Relaxed point defects in Na2CaCu2Si2Se6 (C2)

Each is one defect in a periodic cell, named by the atoms that it adds and removes. Nearby atoms may have rearranged, and its site needn't be the most stable one. Unless it was free, the lattice is the bulk crystal's, which may come from another functional.

One interstitial Na atom (Ca9Cu18Na19Se54Si18, charge +1), relaxed in r2SCAN+rVV10:
118
Lattice="2.2093 11.651 -7.7482 -4.5399 -11.651 -7.7287 -12.333 5.8255 7.7775" pbc="T T T"
Si -2.365 -0.029 -14.319
Se -4.491 -0.048 -13.52
Na -3.503 -2.094 -11.599
Na -3.51 2.047 -11.587
Se -5.768 5.772 -9.668
Se -5.672 -1.887 -9.618
Se -2.401 -0.044 -9.648
Se -5.63 1.866 -9.561
Se -2.283 3.948 -9.641
Se -9.038 3.952 -9.614
Se -2.242 7.691 -9.584
Cu -4.556 -3.912 -9.07
Cu -7.952 1.917 -9.061
Cu -1.185 1.933 -9.064
Si -4.576 -0.032 -8.89
Si -7.913 5.799 -8.885
Si -1.172 5.803 -8.898
Ca -4.549 -7.73 -7.722
Ca -7.926 -1.938 -7.712
Ca -11.279 3.868 -7.732
Ca -4.53 3.905 -7.731
Ca -1.189 9.722 -7.739
Si -7.913 -5.848 -6.556
Si -4.545 -0.024 -6.563
Si -7.88 5.791 -6.556
Si -1.163 5.793 -6.573
Si -11.288 -0.037 -6.548
Cu -4.529 -3.898 -6.382
Cu -7.905 1.914 -6.373
Cu -1.149 1.921 -6.379
Cu -4.501 7.744 -6.387
Cu -11.272 7.766 -6.38
Se -6.843 -3.957 -5.874
Se -10.226 1.863 -5.86
Se -3.468 1.868 -5.894
Se -0.033 3.945 -5.854
Se -6.823 7.685 -5.88
Se -0.1 7.696 -5.897
Se -6.796 -7.703 -5.825
Se -10.058 -5.873 -5.773
Se -3.311 -5.861 -5.799
Se -10.169 -1.878 -5.807
Se -3.425 -1.871 -5.832
Se -13.438 -0.067 -5.769
Se -6.692 -0.05 -5.784
Se -13.56 3.938 -5.804
Se -6.784 3.937 -5.825
Se -10.057 5.783 -5.802
Se -3.305 5.772 -5.788
Se -13.594 7.678 -5.811
Se -10.171 9.778 -5.806
Se -3.414 9.775 -5.823
Na -2.271 -3.81 -3.863
Na -5.654 -2.062 -3.853
Na -2.265 3.755 -3.86
Na -2.276 7.826 -3.865
Na -8.953 7.87 -3.858
Na -5.633 9.583 -3.85
Na -5.643 13.65 -3.853
Na -9.032 -7.893 -3.844
Na -9.014 -3.817 -3.845
Na -12.399 -2.077 -3.833
Na -12.397 1.896 -3.834
Na -5.638 1.996 -3.848
Na -8.961 3.72 -3.846
Na -12.389 5.796 -3.83
Na -12.397 9.685 -3.832
Se -7.874 -1.88 -1.871
Se -1.124 -1.883 -1.871
Se -11.36 -0.067 -1.903
Se -4.606 -0.05 -1.924
Se -11.229 3.934 -1.861
Se -4.493 3.946 -1.89
Se -7.966 5.774 -1.927
Se -1.229 5.779 -1.936
Se -11.198 7.673 -1.858
Se -7.869 9.768 -1.868
Se -11.356 11.613 -1.897
Se -4.603 11.596 -1.927
Se -11.194 -3.958 -1.805
Se -14.631 -1.883 -1.841
Se -14.568 1.866 -1.814
Se -7.817 1.867 -1.814
Se -1.074 1.873 -1.823
Se -4.444 7.69 -1.836
Se -7.827 13.509 -1.827
Cu -13.512 -3.907 -1.316
Cu -6.769 -3.911 -1.328
Cu -10.132 1.878 -1.325
Cu -3.398 1.916 -1.333
Cu -6.758 7.742 -1.322
Cu -10.138 13.568 -1.307
Si -3.377 5.796 -1.154
Si -13.506 -0.032 -1.123
Si -6.75 -0.035 -1.139
Si -10.091 5.794 -1.125
Si -6.746 11.621 -1.145
Ca -10.118 -1.929 0.035
Ca -6.725 3.892 0.024
Ca -10.125 9.734 0.021
Ca -13.514 3.874 0.058
Si -13.497 -0.024 1.201
Si -6.747 -0.032 1.187
Si -10.116 5.794 1.199
Cu -10.102 1.903 1.372
Cu -3.365 1.924 1.354
Cu -6.729 7.744 1.367
Cu -10.119 13.536 1.39
Se -12.42 1.865 1.881
Se -5.679 1.862 1.868
Se -9.002 3.936 1.905
Se -9.054 7.695 1.856
Se -8.893 -0.058 1.972
Se -12.268 5.776 1.955
Na -11.231 3.76 3.905
Na -11.232 7.832 3.908
Se -10.191 5.778 5.85
Si -12.341 5.8 6.611

One Na vacancy (Ca9Cu18Na17Se54Si18, charge -1), relaxed in r2SCAN+rVV10:
116
Lattice="2.2093 11.651 -7.7482 -4.5399 -11.651 -7.7287 -12.333 5.8255 7.7775" pbc="T T T"
Si -2.345 -0.007 -14.307
Se -4.487 -0.046 -13.56
Na -3.432 -1.96 -11.607
Se -2.381 -0.045 -9.65
Se -2.332 3.964 -9.686
Se -5.656 -1.87 -9.612
Se -9.025 3.942 -9.607
Se -5.766 5.787 -9.65
Se -2.235 7.7 -9.567
Se -5.622 1.871 -9.546
Cu -4.559 -3.902 -9.081
Cu -1.224 1.949 -9.12
Cu -7.919 1.906 -9.042
Si -4.523 -0.004 -8.901
Si -7.914 5.797 -8.876
Si -1.195 5.769 -8.905
Ca -4.554 -7.773 -7.715
Ca -7.906 -1.915 -7.717
Ca -11.29 3.907 -7.714
Ca -4.527 3.885 -7.739
Ca -1.146 9.726 -7.736
Si -4.542 -0.024 -6.57
Si -1.161 5.803 -6.578
Si -7.881 -5.881 -6.547
Si -11.289 -0.029 -6.549
Si -7.908 5.795 -6.549
Cu -4.523 -3.893 -6.388
Cu -7.885 1.923 -6.369
Cu -1.154 1.923 -6.42
Cu -11.283 7.732 -6.383
Cu -4.523 7.74 -6.38
Se -6.841 -3.949 -5.886
Se -10.211 1.868 -5.875
Se -3.467 1.869 -5.874
Se -13.581 7.692 -5.882
Se -6.844 7.699 -5.869
Se -0.087 7.695 -5.885
Se -6.747 -7.686 -5.763
Se -10.037 -5.89 -5.761
Se -3.318 -5.869 -5.81
Se -10.168 -1.882 -5.82
Se -3.418 -1.87 -5.822
Se -6.686 -0.051 -5.765
Se -13.437 -0.049 -5.765
Se -0.047 3.946 -5.843
Se -13.542 3.955 -5.818
Se -6.78 3.953 -5.814
Se -10.056 5.774 -5.769
Se -3.309 5.773 -5.788
Se -10.18 9.769 -5.813
Se -3.416 9.77 -5.839
Na -2.275 -3.832 -3.866
Na -5.644 -2.066 -3.85
Na -2.267 3.755 -3.859
Na -2.257 7.841 -3.857
Na -12.521 9.524 -3.865
Na -5.645 9.587 -3.852
Na -8.904 -7.944 -3.811
Na -9.012 -3.825 -3.846
Na -12.401 -2.063 -3.834
Na -12.401 2.02 -3.839
Na -5.639 2.004 -3.843
Na -9.02 3.757 -3.842
Na -9.045 7.84 -3.837
Na -5.632 13.665 -3.845
Se -14.63 -1.872 -1.859
Se -7.878 -1.872 -1.868
Se -1.118 -1.885 -1.903
Se -11.355 -0.05 -1.91
Se -4.6 -0.047 -1.924
Se -1.072 1.86 -1.855
Se -11.248 3.945 -1.857
Se -4.492 3.946 -1.878
Se -7.983 5.777 -1.912
Se -1.226 5.773 -1.933
Se -7.876 9.768 -1.869
Se -11.374 11.582 -1.918
Se -4.608 11.601 -1.928
Se -11.205 -3.958 -1.806
Se -14.574 1.876 -1.816
Se -7.822 1.874 -1.81
Se -11.218 7.695 -1.812
Se -4.446 7.697 -1.825
Se -7.835 13.515 -1.82
Cu -13.529 -3.907 -1.308
Cu -6.76 -3.898 -1.323
Cu -10.142 1.915 -1.312
Cu -3.384 1.919 -1.305
Cu -6.764 7.74 -1.32
Cu -10.162 13.547 -1.321
Si -13.507 -0.022 -1.13
Si -6.745 -0.026 -1.138
Si -10.135 5.804 -1.133
Si -3.372 5.799 -1.144
Si -6.754 11.621 -1.146
Ca -10.131 -1.924 0.037
Ca -13.515 3.906 0.038
Ca -6.739 3.908 0.03
Ca -10.137 9.729 0.024
Si -13.502 -0.03 1.197
Si -6.736 -0.02 1.188
Si -10.127 5.799 1.194
Cu -10.104 1.923 1.378
Cu -3.317 1.952 1.397
Cu -6.716 7.723 1.373
Cu -10.106 13.58 1.376
Se -12.424 1.868 1.872
Se -5.658 1.875 1.868
Se -8.999 3.952 1.926
Se -9.043 7.696 1.861
Se -8.89 -0.045 1.965
Se -12.272 5.779 1.977
Na -11.237 3.76 3.904
Na -11.228 7.834 3.901
Se -10.184 5.77 5.813
Si -12.328 5.792 6.617

Na in place of one Ca atom (Ca8Cu18Na19Se54Si18, charge -1), relaxed in r2SCAN+rVV10:
117
Lattice="2.2093 11.651 -7.7482 -4.5399 -11.651 -7.7287 -12.333 5.8255 7.7775" pbc="T T T"
Si -2.308 0 -14.312
Se -4.464 -0.047 -13.535
Na -3.436 -2.06 -11.603
Na -3.422 2.017 -11.632
Se -2.391 -0.048 -9.669
Se -5.767 5.772 -9.656
Se -5.658 -1.873 -9.617
Se -5.605 1.87 -9.57
Se -9.035 3.938 -9.606
Se -2.287 3.947 -9.625
Se -2.231 7.7 -9.566
Cu -4.56 -3.918 -9.083
Cu -7.924 1.912 -9.064
Cu -1.181 1.918 -9.084
Si -4.538 -0.026 -8.891
Si -7.915 5.792 -8.879
Si -1.166 5.798 -8.9
Na -4.546 -7.736 -7.733
Ca -7.908 -1.955 -7.717
Ca -11.311 3.917 -7.709
Ca -4.536 3.896 -7.728
Ca -1.142 9.742 -7.736
Si -7.886 -5.886 -6.557
Si -4.534 -0.025 -6.566
Si -7.905 5.794 -6.553
Si -1.159 5.796 -6.576
Si -11.284 -0.028 -6.548
Cu -4.515 -3.914 -6.377
Cu -7.896 1.92 -6.37
Cu -1.146 1.92 -6.391
Cu -4.52 7.735 -6.381
Cu -11.284 7.736 -6.349
Se -6.84 -3.966 -5.877
Se -10.22 1.875 -5.876
Se -3.466 1.872 -5.886
Se -13.594 7.71 -5.864
Se -6.841 7.697 -5.881
Se -0.094 7.693 -5.899
Se -6.784 -7.714 -5.817
Se -10.054 -5.869 -5.792
Se -3.319 -5.871 -5.778
Se -10.172 -1.879 -5.815
Se -3.419 -1.872 -5.837
Se -13.431 -0.049 -5.774
Se -6.684 -0.048 -5.788
Se -13.544 3.943 -5.805
Se -6.785 3.944 -5.82
Se -0.037 3.948 -5.85
Se -10.049 5.774 -5.775
Se -3.306 5.769 -5.797
Se -10.175 9.774 -5.819
Se -3.412 9.763 -5.837
Na -9.001 -7.892 -3.858
Na -9.014 -3.833 -3.857
Na -2.266 -3.834 -3.874
Na -5.647 -2.074 -3.859
Na -9.025 7.843 -3.855
Na -2.266 7.814 -3.852
Na -12.42 9.588 -3.867
Na -5.643 13.653 -3.854
Na -12.415 -2.06 -3.822
Na -12.401 2.002 -3.831
Na -5.635 2.006 -3.839
Na -9.023 3.758 -3.841
Na -2.243 3.756 -3.841
Na -5.635 9.574 -3.847
Se -1.222 5.78 -1.957
Se -14.63 -1.888 -1.863
Se -7.882 -1.889 -1.869
Se -1.118 -1.889 -1.891
Se -4.615 -0.055 -1.921
Se -11.358 -0.041 -1.893
Se -11.249 3.947 -1.861
Se -4.489 3.944 -1.881
Se -7.983 5.778 -1.917
Se -7.872 9.771 -1.873
Se -11.353 11.593 -1.901
Se -4.601 11.597 -1.919
Se -11.192 -3.97 -1.813
Se -14.571 1.861 -1.81
Se -7.821 1.868 -1.814
Se -1.07 1.88 -1.841
Se -11.194 7.696 -1.814
Se -4.451 7.686 -1.822
Se -7.82 13.516 -1.822
Cu -13.518 -3.899 -1.311
Cu -6.763 -3.912 -1.323
Cu -10.143 1.916 -1.311
Cu -3.378 1.907 -1.346
Cu -6.766 7.739 -1.324
Cu -10.143 13.563 -1.315
Si -3.339 5.792 -1.158
Si -13.525 -0.058 -1.127
Si -6.759 -0.037 -1.142
Si -10.129 5.798 -1.136
Si -6.749 11.622 -1.144
Ca -10.154 -1.925 0.028
Ca -13.507 3.869 0.038
Ca -6.724 3.9 0.019
Ca -10.124 9.721 0.029
Si -13.533 -0.03 1.203
Si -6.748 -0.038 1.185
Si -10.122 5.795 1.189
Cu -10.105 1.913 1.379
Cu -3.354 1.925 1.357
Cu -6.738 7.741 1.366
Cu -10.106 13.573 1.373
Se -12.42 1.861 1.871
Se -5.68 1.855 1.86
Se -8.996 3.945 1.915
Se -9.059 7.693 1.87
Se -8.895 -0.059 1.966
Se -12.269 5.774 1.962
Na -11.237 3.765 3.906
Na -11.239 7.837 3.934
Se -10.198 5.778 5.837
Si -12.357 5.823 6.612

One Cu vacancy (Ca9Cu17Na18Se54Si18, charge -1), relaxed in r2SCAN+rVV10:
116
Lattice="2.2093 11.651 -7.7482 -4.5399 -11.651 -7.7287 -12.333 5.8255 7.7775" pbc="T T T"
Si -2.326 -0.022 -14.316
Se -4.475 -0.052 -13.536
Na -3.435 -2.056 -11.595
Na -3.443 2.027 -11.618
Se -5.679 -1.843 -9.651
Se -2.395 -0.042 -9.68
Se -5.772 5.777 -9.664
Se -5.614 1.883 -9.584
Se -9.039 3.942 -9.604
Se -2.287 3.957 -9.63
Se -2.239 7.709 -9.577
Cu -4.568 -3.884 -9.203
Cu -7.929 1.91 -9.062
Cu -1.19 1.924 -9.086
Si -4.541 -0.011 -8.884
Si -7.92 5.801 -8.885
Si -1.167 5.81 -8.906
Ca -4.521 -7.686 -7.675
Ca -7.868 -1.979 -7.672
Ca -11.295 3.902 -7.712
Ca -4.545 3.904 -7.731
Ca -1.157 9.737 -7.746
Si -4.496 -0.04 -6.554
Si -7.918 5.803 -6.557
Si -1.161 5.805 -6.58
Si -7.94 -5.807 -6.531
Si -11.287 -0.027 -6.546
Cu -7.9 1.927 -6.371
Cu -1.148 1.928 -6.387
Cu -4.524 7.743 -6.393
Cu -11.271 7.75 -6.357
Se -6.812 -4.004 -5.861
Se -3.516 -1.935 -5.917
Se -10.223 1.876 -5.866
Se -3.464 1.9 -5.891
Se -13.588 7.697 -5.856
Se -6.839 7.7 -5.883
Se -0.09 7.706 -5.902
Se -6.833 -7.704 -5.836
Se -3.282 -5.838 -5.76
Se -10.172 -1.88 -5.82
Se -13.439 -0.046 -5.772
Se -6.672 -0.022 -5.802
Se -13.539 3.951 -5.808
Se -6.799 3.958 -5.822
Se -0.036 3.959 -5.843
Se -10.066 5.771 -5.775
Se -3.31 5.78 -5.796
Se -10.12 9.752 -5.832
Se -3.417 9.77 -5.848
Na -8.989 -3.841 -3.894
Na -2.321 -3.769 -3.946
Na -5.638 -2.119 -3.932
Na -5.641 1.999 -3.859
Na -2.274 3.765 -3.858
Na -2.27 7.832 -3.862
Na -12.4 9.629 -3.866
Na -5.639 9.595 -3.851
Na -5.641 13.64 -3.851
Na -9.026 -7.889 -3.844
Na -12.403 -2.053 -3.834
Na -12.4 2.006 -3.827
Na -9.036 3.762 -3.837
Na -9.023 7.838 -3.849
Se -7.867 -1.88 -1.899
Se -1.128 -1.862 -1.909
Se -11.352 -0.053 -1.911
Se -4.601 -0.057 -1.943
Se -4.505 3.945 -1.884
Se -7.992 5.778 -1.913
Se -1.242 5.775 -1.934
Se -7.873 9.776 -1.875
Se -11.353 11.625 -1.914
Se -4.592 11.583 -1.899
Se -11.196 -3.957 -1.831
Se -14.622 -1.878 -1.843
Se -14.567 1.86 -1.813
Se -7.836 1.859 -1.831
Se -1.067 1.9 -1.81
Se -11.272 3.947 -1.84
Se -11.206 7.698 -1.821
Se -4.454 7.699 -1.83
Se -7.82 13.523 -1.828
Cu -13.513 -3.905 -1.304
Cu -6.768 -3.906 -1.335
Cu -10.153 1.92 -1.31
Cu -3.394 1.912 -1.34
Cu -6.771 7.743 -1.319
Cu -10.144 13.589 -1.324
Si -6.749 -0.036 -1.159
Si -13.496 -0.03 -1.1
Si -10.141 5.799 -1.13
Si -3.389 5.799 -1.133
Si -6.747 11.624 -1.142
Ca -10.112 -1.927 0.006
Ca -6.762 3.886 0.009
Ca -10.133 9.733 0.017
Ca -13.561 3.891 0.075
Si -13.522 -0.062 1.233
Si -6.748 -0.032 1.17
Si -10.134 5.801 1.198
Cu -3.364 1.914 1.348
Cu -10.102 1.922 1.377
Cu -6.744 7.741 1.378
Cu -10.106 13.577 1.37
Se -12.412 1.847 1.868
Se -5.682 1.863 1.858
Se -9.003 3.954 1.929
Se -5.569 5.751 1.949
Se -9.07 7.706 1.873
Se -8.893 -0.054 1.956
Se -12.282 5.779 1.979
Na -11.247 3.75 3.89
Na -11.243 7.839 3.918
Se -10.19 5.778 5.827
Si -12.339 5.811 6.613
